Relaxed surfaces of SiGeH2 (P213)

Miller indices refer to the conventional cell with roughly a = 6.2 Å. A slab's termination, or an adsorbate's site, needn't be the most stable one. Unless it was free, the lattice is the bulk crystal's, which may come from another functional.

A (210) slab (16 Ge, 32 H and 16 Si atoms), relaxed in r2SCAN with the first 26 atoms held:
64
Lattice="6.3211 0 0 0 14.1345 0 0 0 26.2092" pbc="T T F"
Si 0.488 5.436 10.932
Ge 0.489 3.045 11.036
H 2.761 10.073 11.156
Si 2.673 2.173 11.473
H 0.373 9.393 11.524
H 3.534 3.328 11.858
Si 5.834 10.548 11.909
H 5.922 2.648 12.227
Ge 3.649 9.676 12.347
Si 3.648 7.285 12.451
H 5.948 0.167 12.604
Ge 5.833 6.412 12.886
H 3.56 13.599 12.926
Ge 2.672 0.655 13.323
H 0.399 7.603 13.283
H 2.787 6.9 13.605
Si 0.488 13.916 13.759
Ge 0.489 11.526 13.863
H 2.761 4.419 13.983
Si 2.673 10.653 14.3
H 0.373 3.74 14.351
Si 5.834 4.894 14.736
H 3.534 11.808 14.685
H 5.922 11.129 15.053
Ge 3.649 4.022 15.174
Si 3.648 1.631 15.277
H 5.877 12.26 6.754
H 3.315 10.893 7.145
H 1.946 8.144 7.644
Si 0.106 11.273 7.728
H 6.086 2.248 7.94
H 2.874 1.468 8.306
Ge 5.491 9.072 8.274
Ge 2.348 11.029 8.333
Si 1.555 8.742 8.969
H 0.422 0.421 9.341
Si 5.905 1.657 9.293
H 3.313 6.054 9.424
Ge 3.605 0.989 9.569
H 4.749 9.901 9.604
H 5.838 5.741 9.835
Ge 5.423 11.586 9.831
Si 3.312 12.694 9.773
Ge 2.409 6.83 10.397
H 2.647 12.502 11.094
H 5.807 8.699 15.116
Ge 5.57 0.237 15.812
H 2.678 1.326 16.374
Si 0.152 8.508 16.436
Ge 2.262 9.616 16.379
Ge 0.445 6.078 16.64
H 1.588 11.3 16.605
H 0.153 1.014 16.785
Si 2.744 5.41 16.917
H 3.582 6.646 16.868
Si 4.715 12.46 17.24
H 6.035 5.599 17.903
Ge 5.509 10.173 17.876
Ge 2.33 12.13 17.935
H 2.925 4.819 18.269
Si 3.267 9.929 18.481
H 5.107 13.058 18.565
H 0.154 10.309 19.064
H 2.716 8.942 19.455

A (211) slab (16 Ge, 32 H and 16 Si atoms), relaxed in r2SCAN with the first 22 atoms held:
64
Lattice="8.9394 0 0 0 10.9485 0 0 0 23.9096" pbc="T T F"
H 0.528 0.216 10.487
H 0.564 5.705 10.508
Ge 4.47 5.192 10.98
Si 4.47 10.667 10.978
Si 2.924 3.368 11.075
Ge 2.926 8.842 11.074
H 6.705 3.003 11.473
Si 6.705 4.494 11.473
H 6.705 8.433 11.473
Ge 6.705 9.97 11.473
H 1.707 3.865 11.777
H 1.67 9.354 11.798
H 0 2.055 12.111
H 0 7.515 12.153
Ge 3.779 1.543 12.364
Si 3.78 7.018 12.365
H 5.034 2.055 13.089
H 4.998 7.515 13.068
Ge 0 1.543 13.561
Si 0 7.018 13.559
Ge 7.395 5.192 13.654
Si 7.394 10.667 13.655
H 2.353 1.486 6.056
H 4.494 2.418 6.696
H 8.864 9.625 6.928
H 8.797 3.693 7.06
Si 3.289 1.715 7.191
H 5.177 9.88 7.61
Ge 3.795 10.453 7.988
H 2.84 7.535 8.096
Si 7.329 7.037 8.219
Ge 8.813 8.979 8.332
Si 8.801 3.361 8.519
Si 2.256 8.731 8.772
Ge 7.01 1.776 8.907
Ge 2.034 2.523 9.039
H 6.291 7.594 9.185
H 4.41 0.225 9.471
H 4.463 5.696 9.53
H 1.781 1.09 9.57
Ge 8.199 5.351 9.759
Si 8.175 10.834 9.814
H 2.037 10.226 13.784
Si 2.185 0.747 13.981
Ge 2.29 6.462 14.135
H 2.316 4.936 14.327
H 6.238 0.373 14.364
H 6.182 5.726 14.44
H 4.402 9.782 14.359
Si 8.177 3.332 14.939
Ge 7.87 8.689 14.931
H 3.962 3.802 15.465
H 0.304 3.704 15.914
Si 3.516 7.497 15.925
Ge 4.168 9.762 15.896
Ge 6.41 2.198 16.047
H 8.82 9.08 16.079
Ge 3.014 0.924 16.215
Si 5.846 8.118 16.162
Si 4.337 2.871 16.579
H 6.99 1.032 16.864
H 1.877 0.718 17.223
H 3.168 6.973 17.277
H 6.255 7.72 17.54

A (100) slab (8 Ge, 16 H and 8 Si atoms), relaxed in r2SCAN:
32
Lattice="6.3211 0 0 0 6.3211 0 0 0 27.3404" pbc="T T F"
H 5.708 3.403 6.705
H 0.609 6.098 6.733
Si 0.53 0.611 7.962
Ge 5.792 2.542 7.961
Si 5.835 3.637 10.043
Ge 0.493 5.818 10.042
H 3.532 0.363 10.106
H 2.765 2.774 10.099
H 5.935 0.39 10.93
H 0.365 2.779 10.913
Ge 3.643 3.65 11.004
Si 2.689 5.836 10.996
Ge 2.678 0.492 13.181
Si 3.649 2.678 13.19
H 0.406 3.557 13.275
H 5.951 5.943 13.287
H 2.791 3.538 14.053
H 3.567 5.924 14.066
Si 0.489 0.483 14.15
Ge 5.839 2.668 14.16
Si 5.849 3.645 16.344
Ge 0.483 5.832 16.337
H 3.526 0.381 16.427
H 2.774 2.771 16.411
H 5.926 0.387 17.241
H 0.372 2.798 17.235
Ge 3.653 3.663 17.298
Si 2.674 5.845 17.297
Ge 2.631 0.619 19.379
Si 3.69 2.549 19.378
H 3.77 3.383 20.607
H 2.548 6.078 20.636

A (221) slab (20 Ge, 40 H and 20 Si atoms), relaxed in r2SCAN with the first 30 atoms held:
80
Lattice="8.9394 0 0 4.4697 13.4091 0 0 0 24.4459" pbc="T T F"
Ge 6.705 4.416 10.287
Ge 8.939 7.68 10.536
Ge 2.926 3.264 10.613
Si 8.25 9.97 10.613
H 1.67 4.101 10.909
H 9.467 10.781 10.9
H 6.705 3.16 11.175
H 8.939 13.221 11.164
Si 11.174 7.394 11.342
Si 4.47 10.659 11.588
Si 7.394 6.245 11.667
Ge 12.718 12.948 11.666
H 0.564 0.376 11.962
H 6.177 7.056 11.954
H 2.235 6.177 12.203
H 8.939 2.804 12.261
Ge 6.705 10.375 12.394
Ge 4.47 0.23 12.644
Si 3.78 2.52 12.72
Ge 11.865 9.224 12.72
H 4.998 3.332 13.007
H 10.61 10.061 13.016
H 4.47 5.771 13.271
H 6.705 9.12 13.282
Si 11.174 13.354 13.449
Si 8.939 3.21 13.695
Ge 8.248 5.499 13.773
Si 7.394 12.205 13.774
H 9.504 6.336 14.069
H 6.177 13.016 14.061
H 3.082 8.246 6.732
H 9.118 1.354 6.81
Si 6.132 9.217 6.899
H 6.775 7.887 7.239
H 8.132 4.642 7.329
Ge 11.617 11.791 7.511
H 5.061 1.773 7.6
Si 4.008 8.7 7.81
Si 9.244 11.867 7.93
H 4.445 4.383 8.006
Ge 4.251 0.658 8.275
Ge 8.997 1.616 8.316
H 12.188 10.006 8.269
Si 8.044 3.727 8.498
Ge 7.269 10.616 8.498
H 6.362 11.832 8.81
H 8.923 7.249 9.058
Si 2.279 1.378 9.313
Si 7.512 0.017 9.396
Si 4.445 4.775 9.445
H 6.232 0.811 9.544
Ge 3.914 7.135 9.662
H 4.503 10.29 10.146
H 2.057 0.3 10.314
H 5.134 7.668 10.434
H 11.108 12.108 14.265
Ge 2.236 2.929 14.508
H 9.365 9.352 14.454
H 4.487 11.462 14.46
Ge 4.451 6.143 14.774
Si 3.875 8.446 14.768
H 5.264 8.999 14.783
Ge 7.571 1.636 14.897
H 2.215 1.658 15.37
H 6.382 2.383 15.528
Si 6.749 6.199 15.523
Si 3.023 4.655 15.922
Si 9.378 9.695 15.906
Ge 7.398 11.139 15.953
Ge 4.651 11.465 16.002
Ge 7.563 8.326 16.452
Ge 11.838 9.777 16.498
Si 8.593 0.333 16.653
H 6.92 5.296 16.703
H 3.783 4.036 17.054
H 7.588 12.041 17.186
H 0.834 1.008 17.253
H 7.561 0.232 17.722
H 7.009 8.504 17.879
H 11.992 9.165 17.898

A (221) slab (20 Ge, 40 H and 20 Si atoms), relaxed in r2SCAN with the first 30 atoms held:
80
Lattice="8.9394 0 0 4.4697 13.4091 0 0 0 24.4459" pbc="T T F"
Ge 6.705 4.416 10.287
Ge 8.939 7.68 10.536
Ge 2.926 3.264 10.613
Si 8.25 9.97 10.613
H 1.67 4.101 10.909
H 9.467 10.781 10.9
H 6.705 3.16 11.175
H 8.939 13.221 11.164
Si 11.174 7.394 11.342
Si 4.47 10.659 11.588
Si 7.394 6.245 11.667
Ge 12.718 12.948 11.666
H 0.564 0.376 11.962
H 6.177 7.056 11.954
H 2.235 6.177 12.203
H 8.939 2.804 12.261
Ge 6.705 10.375 12.394
Ge 4.47 0.23 12.644
Si 3.78 2.52 12.72
Ge 11.865 9.224 12.72
H 4.998 3.332 13.007
H 10.61 10.061 13.016
H 4.47 5.771 13.271
H 6.705 9.12 13.282
Si 11.174 13.354 13.449
Si 8.939 3.21 13.695
Ge 8.248 5.499 13.773
Si 7.394 12.205 13.774
H 9.504 6.336 14.069
H 6.177 13.016 14.061
H 3.081 8.226 6.736
H 9.119 1.357 6.817
Si 6.103 9.258 6.902
H 6.758 7.918 7.166
H 8.141 4.646 7.333
Ge 11.62 11.791 7.509
H 5.043 1.794 7.615
Si 3.992 8.701 7.817
Si 9.234 11.887 7.91
H 4.44 4.388 8.007
Ge 4.214 0.662 8.234
Ge 8.992 1.618 8.323
H 12.145 9.981 8.289
Si 8.079 3.749 8.517
Ge 7.271 10.627 8.502
H 6.367 11.84 8.832
H 8.933 7.25 9.058
Si 2.265 1.378 9.314
Si 7.507 0.018 9.401
Si 4.447 4.776 9.447
H 6.24 0.817 9.561
Ge 3.918 7.136 9.667
H 4.523 10.332 10.135
H 2.057 0.3 10.319
H 5.136 7.671 10.439
H 11.084 12.103 14.252
Ge 2.235 3.366 14.511
H 10.284 8.204 14.457
H 5.506 9.173 14.497
H 4.367 11.372 14.508
Si 4.185 8.539 14.596
Ge 4.587 6.263 14.719
Ge 7.642 1.579 14.919
Si 6.836 6.304 15.528
H 6.491 2.311 15.631
H 2.384 2.376 15.684
Si 2.568 5.568 15.755
Si 10.289 7.849 15.899
Ge 7.192 10.857 15.888
Ge 4.662 11.343 16.025
Ge 7.896 8.392 16.312
Ge 3.242 9.297 16.616
Si 8.692 0.244 16.657
H 7.007 5.436 16.731
H 1.029 0.849 17.12
H 7.826 11.535 17.124
H 2.777 5.113 17.16
H 3.999 8.566 17.739
H 7.75 0.261 17.809
H 7.651 8.371 17.835

A (310) slab (24 Ge, 48 H and 24 Si atoms), relaxed in r2SCAN:
96
Lattice="6.3211 0 0 0 19.9891 0 0 0 25.9036" pbc="T T F"
H 0.044 19.355 6.729
H 3.045 4.808 7.044
H 3.462 7.85 7.043
H 2.989 18.566 6.951
H 6.142 8.873 7.068
Ge 6.297 5.523 7.639
Si 3.708 15.466 7.573
H 2.403 14.905 8.035
Ge 3.787 17.799 8.024
Si 6.034 18.585 7.962
Si 0.304 7.862 8.051
Si 2.256 5.129 8.279
Ge 2.653 7.599 8.329
H 0.377 15.286 8.582
H 3.572 2.252 8.709
H 5.264 4.943 8.655
Ge 5.35 14.58 8.786
H 6.024 2.233 8.873
H 2.705 11.976 8.91
H 0.314 11.681 9.02
Ge 2.693 3.131 9.616
Si 5.677 12.485 9.828
Ge 0.76 19.445 9.892
Si 0.658 1.87 9.958
Si 3.587 8.983 10.073
Ge 3.54 11.399 10.062
Ge 5.873 8.406 10.244
Si 2.888 18.398 10.178
H 0.345 9.629 10.753
H 3.813 19.417 10.757
H 3.089 6.331 11.024
H 6.04 16.214 10.96
H 0.677 5.523 11.082
H 6.221 18.936 11.062
H 3.673 15.49 11.231
H 2.832 8.636 11.308
Si 3.765 3.393 11.736
Si 6.162 6.575 11.727
Ge 2.76 16.602 11.772
Ge 0.468 13.217 11.851
Ge 5.916 2.408 12.038
Ge 3.972 5.722 12.122
Si 2.645 12.246 12.132
Si 0.565 15.642 12.052
H 3.535 13.382 12.505
H 0.46 3.527 12.638
H 2.854 2.807 12.76
H 2.749 0.23 12.876
H 5.91 12.763 13.027
H 6.015 10.186 13.144
H 3.62 9.466 13.266
H 0.375 19.6 13.399
Si 5.805 0.747 13.771
Ge 0.811 7.271 13.781
Ge 2.756 10.585 13.866
Si 3.725 17.34 13.851
Ge 5.92 16.38 14.132
Ge 3.628 19.766 14.052
Si 3.001 6.418 14.177
Si 0.604 9.599 14.168
H 5.993 4.357 14.596
H 0.513 17.492 14.672
H 3.838 7.47 14.822
H 3.061 14.046 14.841
H 6.25 6.662 14.879
H 2.879 16.768 14.944
H 0.653 13.565 15.146
H 3.506 3.364 15.151
Ge 2.713 4.586 15.66
Si 6.048 14.584 15.726
Ge 0.38 1.594 15.842
Si 0.426 4.01 15.83
Si 3.818 11.123 15.945
Ge 3.921 13.537 16.012
Si 2.516 0.508 16.075
Ge 5.853 9.862 16.288
H 3.474 1.312 16.884
H 5.866 1.017 16.993
H 2.864 10.76 17.03
Ge 2.19 18.402 17.118
H 2.103 8.05 17.248
H 0.411 10.741 17.195
H 3.538 17.696 17.322
Ge 5.814 5.394 17.575
Si 5.416 7.864 17.625
Si 3.464 5.131 17.853
Si 2.873 14.397 17.942
Ge 0.627 15.183 17.88
H 5.563 18.077 17.868
Ge 3.136 7.47 18.265
Si 0.547 17.516 18.331
H 2.981 4.12 18.835
H 0.301 5.143 18.861
H 6.205 8.185 18.859
H 6.149 14.416 18.952
H 3.205 13.627 19.174

A (310) slab (24 Ge, 48 H and 24 Si atoms), relaxed in r2SCAN:
96
Lattice="6.3211 0 0 0 19.9891 0 0 0 25.9036" pbc="T T F"
H 0.069 19.299 6.743
H 3.031 4.781 7.041
H 3.469 7.839 7.043
H 2.999 18.617 6.984
H 6.163 8.882 7.076
Si 3.641 15.5 7.627
Ge 6.295 5.53 7.662
Si 6.039 18.552 7.984
Si 0.317 7.871 8.063
Ge 3.781 17.837 8.056
H 2.358 14.955 8.163
Si 2.258 5.117 8.278
Ge 2.666 7.584 8.333
H 0.345 15.29 8.508
H 3.565 2.243 8.713
H 5.293 4.969 8.719
Ge 5.322 14.596 8.77
H 6.019 2.216 8.877
H 2.697 11.959 8.896
H 0.303 11.705 8.986
Ge 2.685 3.12 9.621
Si 5.666 12.498 9.805
Ge 0.756 19.425 9.909
Si 0.652 1.851 9.962
Ge 3.538 11.394 10.049
Si 3.596 8.978 10.072
Si 2.895 18.418 10.213
Ge 5.887 8.415 10.252
H 0.349 9.64 10.769
H 3.803 19.449 10.796
H 6.066 16.222 10.935
H 3.105 6.332 11.021
H 0.696 5.528 11.085
H 6.21 18.927 11.077
H 3.699 15.503 11.241
H 2.841 8.635 11.308
Si 3.765 3.39 11.736
Si 6.175 6.577 11.73
Ge 0.464 13.218 11.827
Ge 2.775 16.604 11.787
Ge 5.911 2.396 12.042
Si 0.576 15.643 12.036
Ge 3.985 5.719 12.119
Si 2.64 12.246 12.116
H 3.529 13.385 12.483
H 0.459 3.519 12.629
H 2.851 2.813 12.762
H 2.743 0.228 12.903
H 5.903 12.765 13.001
H 6.011 10.18 13.142
H 3.619 9.474 13.275
H 0.368 19.597 13.42
Si 5.801 0.747 13.788
Ge 0.824 7.274 13.785
Ge 2.75 10.597 13.862
Si 3.736 17.339 13.868
Ge 5.935 16.378 14.117
Ge 3.625 19.764 14.076
Si 3.015 6.416 14.174
Si 0.605 9.603 14.167
H 6.001 4.358 14.595
H 0.538 17.479 14.663
H 3.857 7.465 14.819
H 3.049 14.055 14.827
H 6.265 6.661 14.882
H 2.905 16.76 14.968
H 3.51 3.353 15.134
H 0.642 13.533 15.108
Ge 2.726 4.578 15.652
Si 6.056 14.564 15.691
Si 0.435 4.015 15.831
Ge 0.378 1.599 15.854
Si 3.812 11.141 15.941
Ge 3.917 13.557 15.995
Si 2.505 0.495 16.099
Ge 5.845 9.873 16.283
H 3.463 1.288 16.918
H 5.857 1.034 17.007
H 2.858 10.777 17.027
Ge 2.162 18.386 17.133
H 2.132 8.024 17.185
H 0.405 10.75 17.19
H 3.505 17.692 17.395
Ge 5.827 5.409 17.571
Si 5.418 7.876 17.626
H 5.518 18.027 17.74
Si 3.477 5.122 17.841
Ge 0.621 15.145 17.848
Si 2.879 14.43 17.919
Ge 3.134 7.462 18.242
Si 0.48 17.482 18.277
H 3.003 4.111 18.827
H 0.308 5.154 18.86
H 6.192 8.212 18.863
H 6.159 14.365 18.92
H 3.229 13.683 19.161
